Relaxed surfaces of IrSiNb6 (Pm-3)

Miller indices refer to the conventional cell with roughly a = 5.1 Å. A slab's termination, or an adsorbate's site, needn't be the most stable one. Unless it was free, the lattice is the bulk crystal's, which may come from another functional.

A (100) slab (3 Ir, 18 Nb and 3 Si atoms), relaxed in r2SCAN with the first 8 atoms held:
24
Lattice="5.1256 0 0 0 5.1256 0 0 0 28.8685" pbc="T T F"
Nb 1.275 0 12.516
Nb 3.851 0 12.516
Si 2.563 2.563 12.516
Nb 0 2.563 13.804
Ir 0 0 15.078
Nb 2.563 1.275 15.078
Nb 2.563 3.851 15.078
Nb 0 2.563 16.353
Si 2.563 2.563 7.536
Nb 1.266 0 7.551
Nb 3.86 0 7.551
Nb 0 2.563 8.431
Ir 0 0 9.966
Nb 2.563 1.274 9.993
Nb 2.563 3.852 9.993
Nb 0 2.563 11.173
Nb 1.281 0 17.648
Nb 3.844 0 17.648
Si 2.563 2.563 17.645
Nb 0 2.563 18.937
Nb 2.563 1.301 20.113
Nb 2.563 3.825 20.113
Ir 0 0 20.282
Nb 0 2.563 21.388

A (100) slab (6 Ir, 36 Nb and 6 Si atoms), relaxed in r2SCAN with the first 18 atoms held:
48
Lattice="5.1256 0 0 0 10.2512 0 0 0 30.1567" pbc="T T F"
Nb 2.563 0 12.516
Nb 2.563 5.126 12.516
Ir 0 0 13.79
Nb 1.275 2.563 13.79
Nb 3.851 2.563 13.79
Ir 0 5.126 13.79
Nb 1.275 7.688 13.79
Nb 3.851 7.688 13.79
Nb 2.563 0 15.065
Nb 2.563 5.126 15.065
Nb 0 1.275 16.353
Si 2.563 2.563 16.353
Nb 0 3.851 16.353
Nb 0 6.4 16.353
Si 2.563 7.688 16.353
Nb 0 8.977 16.353
Nb 2.563 0 17.641
Nb 2.563 5.126 17.641
Nb 2.563 0 7.476
Ir 0 0 8.579
Nb 1.29 2.501 8.797
Nb 3.836 2.501 8.797
Ir 0 5.126 8.849
Nb 1.29 7.75 8.797
Nb 3.836 7.75 8.797
Nb 2.563 5.126 9.784
Nb 2.563 0 9.961
Nb 0 1.282 11.24
Si 2.563 2.588 11.237
Nb 0 3.842 11.246
Nb 0 6.409 11.246
Si 2.563 7.664 11.237
Nb 0 8.969 11.24
Ir 0 0 18.899
Nb 1.271 2.544 18.899
Nb 3.854 2.544 18.899
Ir 0 5.126 18.892
Nb 1.271 7.707 18.899
Nb 3.854 7.707 18.899
Nb 2.563 5.126 20.165
Nb 2.563 0 20.375
Nb 0 1.282 21.339
Nb 0 8.969 21.339
Si 2.563 2.598 21.425
Nb 0 3.863 21.387
Nb 0 6.389 21.387
Si 2.563 7.653 21.425
Nb 2.563 5.126 22.598

A (111) slab (4 Ir, 24 Nb and 4 Si atoms), relaxed in r2SCAN with the first 12 atoms held:
32
Lattice="7.2487 0 0 3.6243 6.2775 0 0 0 25.8812" pbc="T T F"
Nb 2.713 0.526 11.085
Nb 5.436 2.087 11.085
Nb 2.723 3.665 11.085
Ir 0 0 11.829
Nb 8.15 2.613 12.573
Nb 5.436 4.191 12.573
Nb 8.16 5.752 12.573
Si 3.624 2.093 13.309
Nb 6.347 1.572 14.044
Nb 9.962 4.711 14.044
Nb 5.436 6.272 14.044
Ir 7.249 4.185 14.788
Si 0 0 7.671
Nb 6.117 2.556 8.227
Nb 9.225 4.02 8.227
Nb 6.404 5.979 8.227
Ir 3.624 2.093 8.964
Nb 8.112 1.613 9.598
Nb 4.589 4.723 9.598
Nb 9.045 6.219 9.598
Si 7.249 4.185 10.307
Nb 4.566 0.493 15.566
Nb 1.768 2.076 15.566
Nb 4.538 3.708 15.566
Si 0 0 16.204
Nb 6.423 2.53 16.976
Nb 9.095 4.298 16.976
Nb 6.228 5.727 16.976
Ir 3.624 2.093 17.673
Nb 5.55 0.325 18.308
Nb 1.131 1.308 18.308
Nb 4.192 4.644 18.308

A (210) slab (10 Ir, 60 Nb and 10 Si atoms), relaxed in r2SCAN:
80
Lattice="5.1256 0 0 0 22.9223 0 0 0 26.2411" pbc="T T F"
Ir 0 22.836 7.716
Nb 0 4.711 8.142
Nb 0 16.144 8.158
Nb 2.563 0.435 8.48
Nb 2.563 6.238 8.518
Nb 2.563 17.688 8.537
Si 2.563 3.535 8.596
Nb 2.563 11.857 8.625
Si 2.563 14.961 8.576
Nb 1.313 9.153 8.738
Nb 3.813 9.153 8.738
Nb 1.307 20.597 8.731
Nb 3.818 20.597 8.731
Nb 0 2.373 9.12
Nb 0 13.856 9.159
Ir 0 6.893 9.585
Ir 0 18.329 9.612
Nb 0 11.45 10.171
Nb 0 0.052 10.283
Nb 2.563 1.71 10.736
Nb 1.28 4.606 10.835
Nb 3.845 4.606 10.835
Nb 2.563 7.438 10.819
Nb 2.563 13.151 10.778
Nb 1.281 16.052 10.842
Nb 3.844 16.052 10.842
Nb 2.563 18.89 10.816
Si 2.563 10.317 10.879
Si 2.563 21.786 10.883
Nb 0 9.155 11.468
Nb 0 20.636 11.451
Ir 0 2.3 11.934
Ir 0 13.73 11.937
Nb 0 6.857 12.517
Nb 0 18.318 12.525
Nb 2.563 2.874 13.035
Nb 2.563 14.36 13.045
Nb 1.268 0 13.129
Nb 3.857 0 13.129
Si 2.563 5.731 13.121
Nb 1.268 11.461 13.112
Nb 3.857 11.461 13.112
Si 2.563 17.192 13.121
Nb 2.563 8.587 13.206
Nb 2.563 20.024 13.197
Nb 0 4.604 13.724
Nb 0 16.066 13.716
Ir 0 9.162 14.307
Ir 0 20.653 14.304
Nb 0 2.307 14.773
Nb 0 13.748 14.79
Si 2.563 1.144 15.362
Nb 2.563 4.024 15.422
Nb 1.28 6.856 15.406
Nb 3.845 6.856 15.406
Si 2.563 12.597 15.358
Nb 2.563 15.494 15.425
Nb 1.281 18.331 15.399
Nb 3.844 18.331 15.399
Nb 2.563 9.751 15.505
Nb 2.563 21.233 15.463
Nb 0 11.409 15.958
Nb 0 0.011 16.07
Ir 0 16.054 16.629
Ir 0 4.569 16.656
Nb 0 9.088 17.121
Nb 0 20.527 17.082
Nb 1.313 2.308 17.503
Nb 3.813 2.308 17.503
Nb 1.307 13.786 17.51
Nb 3.818 13.786 17.51
Si 2.563 7.926 17.645
Nb 2.563 22.526 17.616
Nb 2.563 5.223 17.724
Nb 2.563 16.695 17.704
Si 2.563 19.422 17.666
Nb 2.563 11.027 17.761
Nb 0 6.75 18.099
Nb 0 18.239 18.083
Ir 0 11.547 18.525

A (211) slab (5 Ir, 30 Nb and 5 Si atoms), relaxed in r2SCAN:
40
Lattice="7.2487 0 0 0 8.8778 0 0 0 24.2019" pbc="T T F"
Nb 6.146 6.803 7.623
Nb 1.071 2.361 7.722
Nb 5.3 3.581 7.9
Nb 1.756 7.965 7.95
Si 3.651 1.44 8.079
Ir 3.622 5.878 8.071
Nb 6.41 0.812 8.448
Nb 0.812 5.29 8.508
Nb 2.739 3.75 9.42
Nb 4.591 8.156 9.512
Nb 1.82 0.691 9.968
Ir 7.231 2.969 10.024
Nb 5.511 5.168 9.961
Si 0.006 7.419 10.034
Nb 2.693 6.706 10.536
Nb 4.535 2.229 10.551
Nb 6.352 0.748 11.528
Nb 0.906 5.18 11.559
Ir 3.624 0 12.101
Nb 1.835 2.222 12.069
Si 3.624 4.439 12.101
Nb 5.414 6.656 12.133
Nb 6.343 3.698 12.642
Nb 0.896 8.129 12.674
Nb 4.556 2.172 13.665
Nb 2.714 6.649 13.651
Si 7.243 1.458 14.168
Nb 1.738 3.709 14.241
Ir 0.018 5.909 14.178
Nb 5.428 8.187 14.234
Nb 2.658 0.721 14.69
Nb 4.509 5.127 14.782
Nb 6.437 3.588 15.694
Nb 0.839 8.066 15.754
Ir 3.627 3 16.13
Si 3.598 7.438 16.123
Nb 5.492 0.913 16.252
Nb 1.949 5.297 16.302
Nb 6.178 6.516 16.48
Nb 1.103 2.074 16.579

A (110) slab (6 Ir, 36 Nb and 6 Si atoms), relaxed in r2SCAN:
48
Lattice="5.1256 0 0 0 14.4973 0 0 0 25.653" pbc="T T F"
Nb 1.294 12.712 7.693
Nb 3.832 12.712 7.693
Nb 2.563 9.92 8.334
Nb 0 0.97 8.382
Nb 2.563 2.517 8.362
Nb 0 8.353 8.454
Ir 0 10.847 9.149
Ir 0 3.507 9.238
Si 2.563 0.017 9.327
Si 2.563 7.375 9.257
Nb 2.563 4.483 9.972
Nb 0 6.398 10.049
Nb 2.563 11.755 10.136
Nb 0 13.642 10.181
Nb 1.283 1.814 11.022
Nb 3.843 1.814 11.022
Nb 1.283 9.079 11.093
Nb 3.842 9.079 11.093
Nb 0 4.571 11.824
Nb 2.563 6.346 11.851
Nb 0 11.75 11.945
Nb 2.563 13.569 11.979
Si 2.563 3.642 12.747
Ir 0 0 12.826
Ir 0 7.249 12.826
Si 2.563 10.855 12.906
Nb 2.563 0.928 13.674
Nb 0 2.747 13.708
Nb 2.563 8.151 13.802
Nb 0 9.926 13.829
Nb 1.283 5.419 14.56
Nb 3.842 5.419 14.56
Nb 1.283 12.684 14.631
Nb 3.843 12.684 14.631
Nb 0 0.855 15.472
Nb 2.563 2.743 15.517
Nb 0 8.099 15.604
Nb 2.563 10.014 15.681
Si 2.563 14.481 16.326
Si 2.563 7.123 16.396
Ir 0 10.991 16.415
Ir 0 3.651 16.504
Nb 0 6.144 17.199
Nb 2.563 4.577 17.319
Nb 2.563 11.98 17.291
Nb 0 13.527 17.271
Nb 1.294 1.785 17.96
Nb 3.832 1.785 17.96

A (201) slab (10 Ir, 60 Nb and 10 Si atoms), relaxed in r2SCAN:
80
Lattice="5.1256 0 0 0 22.9223 0 0 0 26.2411" pbc="T T F"
Si 2.563 1.195 7.725
Nb 2.563 7.87 8.093
Nb 2.563 19.345 8.089
Nb 0 0.508 8.378
Nb 0 11.932 8.476
Nb 0 6.411 8.603
Ir 0 9.193 8.572
Nb 0 17.884 8.593
Ir 0 20.625 8.623
Nb 1.255 3.377 8.689
Nb 3.87 3.377 8.689
Nb 1.223 14.917 8.69
Nb 3.903 14.917 8.69
Nb 2.563 10.166 9.138
Nb 2.563 21.704 9.088
Si 2.563 5.738 9.736
Si 2.563 17.215 9.73
Nb 2.563 12.547 10.107
Nb 2.563 1.083 10.367
Nb 0 5.183 10.838
Nb 1.284 8.006 10.848
Nb 3.841 8.006 10.848
Nb 0 10.934 10.789
Ir 0 13.733 10.802
Nb 0 16.67 10.828
Nb 1.287 19.466 10.839
Nb 3.838 19.466 10.839
Nb 0 22.391 10.803
Ir 0 2.252 10.852
Nb 2.563 3.426 11.408
Nb 2.563 14.862 11.358
Si 2.563 10.314 11.922
Si 2.563 21.736 11.988
Nb 2.563 5.727 12.575
Nb 2.563 17.185 12.553
Nb 0 4.019 13.138
Ir 0 6.877 13.121
Nb 0 9.735 13.103
Nb 1.279 12.617 13.072
Nb 3.846 12.617 13.072
Nb 0 15.475 13.106
Ir 0 18.338 13.121
Nb 0 21.2 13.135
Nb 1.279 1.137 13.169
Nb 3.846 1.137 13.169
Nb 2.563 8.027 13.666
Nb 2.563 19.491 13.688
Si 2.563 3.44 14.319
Si 2.563 14.94 14.253
Nb 2.563 10.327 14.834
Nb 2.563 21.813 14.883
Ir 0 0.02 15.439
Nb 1.284 5.748 15.393
Nb 3.841 5.748 15.393
Nb 0 8.571 15.403
Ir 0 11.502 15.389
Nb 0 14.285 15.438
Nb 1.287 17.21 15.402
Nb 3.838 17.21 15.402
Nb 0 20.006 15.413
Nb 0 2.82 15.453
Nb 2.563 12.67 15.874
Nb 2.563 1.206 16.134
Si 2.563 8.016 16.505
Si 2.563 19.461 16.512
Nb 2.563 3.587 17.103
Nb 2.563 14.972 17.153
Nb 0 7.343 17.638
Nb 1.255 10.377 17.552
Nb 3.87 10.377 17.552
Ir 0 16.05 17.619
Nb 0 18.791 17.648
Nb 1.223 21.759 17.551
Nb 3.903 21.759 17.551
Ir 0 4.561 17.669
Nb 0 1.821 17.766
Nb 0 13.246 17.863
Nb 2.563 5.883 18.148
Nb 2.563 17.331 18.152
Si 2.563 12.558 18.516

A (312) slab (8 Ir, 48 Nb and 8 Si atoms), relaxed in r2SCAN:
64
Lattice="8.8778 0 0 -2.9593 11.0725 0 0 0 25.0651" pbc="T T F"
Nb 4.807 9.467 7.59
Nb 0.928 1.207 7.769
Nb 3.869 5.435 7.905
Ir 2.809 7.89 7.936
Nb 2.268 10.939 7.895
Nb 0.624 6.252 8.015
Si -1.503 7.858 7.991
Nb -0.723 3.27 8.193
Nb 5.144 2.673 8.72
Nb 6.795 5.294 8.805
Ir 3.047 0.807 9.069
Nb 2.306 3.658 9.074
Nb 0.758 9.132 9.088
Si 7.414 0.784 9.163
Nb -2.27 10.047 9.377
Nb 5.197 7.256 9.525
Nb 2.189 6.456 10.133
Nb 3.714 9.331 10.19
Nb 0.746 1.999 10.434
Ir 0.029 4.729 10.44
Si 4.462 4.733 10.468
Nb -0.693 7.537 10.542
Nb 5.192 0.231 10.825
Nb 6.651 2.956 10.82
Nb 3.686 2.203 11.448
Nb -0.745 10.484 11.474
Nb 6.671 5.922 11.817
Nb 8.139 0.373 11.854
Si 1.474 8.722 11.86
Ir 5.938 8.704 11.853
Nb 2.235 4.168 12.192
Nb 3.698 6.928 12.218
Nb -0.739 3.353 12.847
Nb 0.725 6.114 12.873
Si 1.485 1.56 13.205
Ir 5.899 1.578 13.212
Nb 5.166 4.36 13.248
Nb 3.698 9.908 13.211
Nb -0.727 8.079 13.617
Nb 0.745 10.87 13.591
Nb 5.186 7.325 14.246
Nb -2.233 10.05 14.24
Nb 3.652 2.744 14.523
Si 7.375 5.548 14.597
Ir 2.93 5.553 14.625
Nb 2.214 8.282 14.631
Nb 8.123 0.951 14.875
Nb 0.77 3.825 14.932
Nb 6.64 3.025 15.54
Nb 5.23 0.234 15.688
Si 4.423 9.498 15.902
Nb 2.201 1.149 15.977
Nb 0.653 6.624 15.991
Ir -0.087 9.475 15.996
Nb 5.042 4.987 16.26
Nb 6.693 7.609 16.345
Nb 3.683 7.011 16.872
Nb 2.335 4.03 17.05
Ir 0.15 2.392 17.129
Si 4.462 2.424 17.074
Nb -0.91 4.847 17.16
Nb -2.268 10.415 17.17
Nb 2.031 9.075 17.296
Nb 7.03 0.815 17.475

A (321) slab (8 Ir, 48 Nb and 8 Si atoms), relaxed in r2SCAN:
64
Lattice="8.8778 0 0 2.9593 11.0725 0 0 0 25.0503" pbc="T T F"
Nb 3.614 1.635 7.471
Nb 8.13 10.011 7.681
Nb 1.01 0.415 7.881
Si 1.422 3.137 7.904
Ir 5.884 3.215 8.017
Nb 2.367 5.7 7.971
Nb 8.053 4.996 8.088
Nb 6.753 7.754 8.194
Nb 3.582 8.512 8.723
Nb 5.274 5.815 8.841
Ir 5.914 10.267 8.998
Nb 8.148 1.955 9.096
Nb 9.605 7.472 9.055
Si 10.392 10.283 9.184
Nb 5.177 0.974 9.404
Nb 3.703 3.777 9.417
Nb 9.57 4.547 10.127
Nb 2.214 1.777 10.177
Nb 6.739 3.576 10.492
Ir 2.943 6.347 10.469
Si 7.427 6.339 10.479
Nb 8.165 9.053 10.499
Nb 5.18 8.099 10.737
Nb 3.705 10.874 10.812
Nb 6.659 0.612 11.517
Nb 11.093 8.895 11.467
Ir 8.889 2.353 11.837
Nb 5.17 5.171 11.831
Nb 6.631 10.698 11.779
Si 4.437 2.386 11.871
Nb 9.631 6.913 12.126
Nb 2.227 4.137 12.158
Nb 8.125 4.951 12.924
Nb 6.651 7.727 12.893
Nb 3.708 6.693 13.219
Si 4.441 9.477 13.179
Ir 8.867 9.511 13.214
Nb 2.247 1.165 13.271
Nb 8.137 0.179 13.534
Nb 6.663 2.968 13.584
Nb 5.173 0.99 14.238
Nb 3.698 3.764 14.313
Nb 9.59 2.81 14.552
Ir 5.935 5.516 14.581
Si 10.329 5.525 14.571
Nb 11.017 8.288 14.559
Nb 8.185 7.317 14.923
Nb 6.663 10.086 14.874
Nb 5.175 8.086 15.633
Nb 3.701 10.889 15.647
Si 7.363 1.581 15.867
Nb 8.15 4.391 15.995
Nb 9.608 9.909 15.954
Ir 2.963 1.596 16.052
Nb 3.604 6.049 16.209
Nb 5.295 3.351 16.327
Nb 2.125 4.11 16.857
Nb 9.702 6.867 16.963
Ir 2.994 8.649 17.033
Nb 6.511 6.163 17.079
Si 7.456 8.726 17.146
Nb 4.909 0.376 17.169
Nb 0.748 1.852 17.369
Nb 5.264 10.228 17.579

A (221) slab (12 Ir, 72 Nb and 12 Si atoms), relaxed in r2SCAN:
96
Lattice="11.4611 0 0 -4.5845 13.7534 0 0 0 25.0403" pbc="T T F"
Nb 1.784 1.201 7.579
Nb -0.578 8.01 7.63
Ir 4.467 1.71 7.697
Nb -3.725 12.193 8.104
Nb -1.434 5.328 8.152
Nb 10.38 0.841 8.348
Nb 3.646 4.207 8.268
Nb 8.079 7.668 8.378
Si 3.445 12.603 8.437
Si 5.76 5.73 8.457
Nb 1.158 11.201 8.48
Nb 1.053 6.087 8.839
Nb -1.306 13.005 8.791
Nb 6.424 3.022 8.995
Nb 0.648 2.968 9.131
Nb -1.656 9.787 9.133
Nb 4.242 9.919 9.118
Ir 9.16 3.063 9.219
Ir 6.906 9.935 9.202
Nb 5.705 0.043 9.408
Nb 3.431 6.833 9.499
Nb 1.084 8.903 9.824
Nb 3.33 2.164 9.945
Nb 5.717 12.491 9.925
Si 1.11 0.378 10.036
Nb 8.003 5.598 9.975
Si -1.18 7.219 10.085
Nb 8.003 0.787 10.353
Nb 5.699 7.644 10.39
Nb 5.191 4.516 10.811
Nb -0.555 4.609 10.816
Ir 2.306 4.596 10.797
Ir 0.019 11.426 10.784
Nb 2.904 11.376 10.765
Nb -2.845 11.519 10.769
Nb 10.328 1.51 11.237
Nb 8.035 8.389 11.253
Si 3.458 8.788 11.647
Nb 3.462 0.186 11.656
Si 5.731 1.916 11.655
Nb 8.031 3.657 11.682
Nb 1.157 7.083 11.684
Nb 5.724 10.543 11.666
Nb 1.146 2.282 12.117
Nb -1.141 9.157 12.123
Nb 1.727 12.989 12.408
Nb 4.025 6.112 12.456
Ir 6.88 6.109 12.543
Ir 4.581 12.993 12.497
Nb -1.727 6.112 12.633
Nb -4.025 12.99 12.585
Nb 3.438 3.067 12.924
Nb 1.141 9.945 12.918
Nb 8.015 1.691 13.358
Si 10.314 3.432 13.385
Nb 1.123 5.162 13.385
Nb 5.737 8.559 13.374
Si 8.003 10.314 13.393
Nb -1.157 12.019 13.356
Nb 5.717 3.838 13.803
Nb 3.427 10.713 13.788
Nb 5.14 0.739 14.224
Ir 2.279 0.752 14.243
Nb 10.855 0.833 14.229
Nb 2.845 7.582 14.271
Ir -0.019 7.676 14.256
Nb 8.557 7.726 14.275
Nb 8.042 4.561 14.687
Nb 5.762 11.458 14.65
Si 3.475 4.971 15.005
Si 1.18 11.883 14.956
Nb 1.254 3.185 15.095
Nb 5.745 6.611 15.116
Nb 3.458 13.504 15.065
Nb -1.084 10.199 15.217
Nb -3.431 12.269 15.541
Nb -1.12 5.306 15.632
Ir 6.885 2.286 15.822
Ir 4.555 9.167 15.838
Nb 3.936 2.38 15.909
Nb 7.219 9.183 15.922
Nb 1.656 9.315 15.907
Nb 9.621 2.327 16.046
Nb 1.306 6.097 16.249
Nb -1.053 13.015 16.201
Si 8.016 6.499 16.603
Nb -1.158 7.901 16.561
Si 5.701 13.372 16.584
Nb 5.665 4.507 16.693
Nb 3.382 11.434 16.662
Nb 0.938 1.142 16.773
Nb 6.018 0.02 16.888
Nb 3.725 6.909 16.936
Ir 0.118 3.638 17.344
Nb 0.578 11.092 17.41
Nb 2.801 4.147 17.461
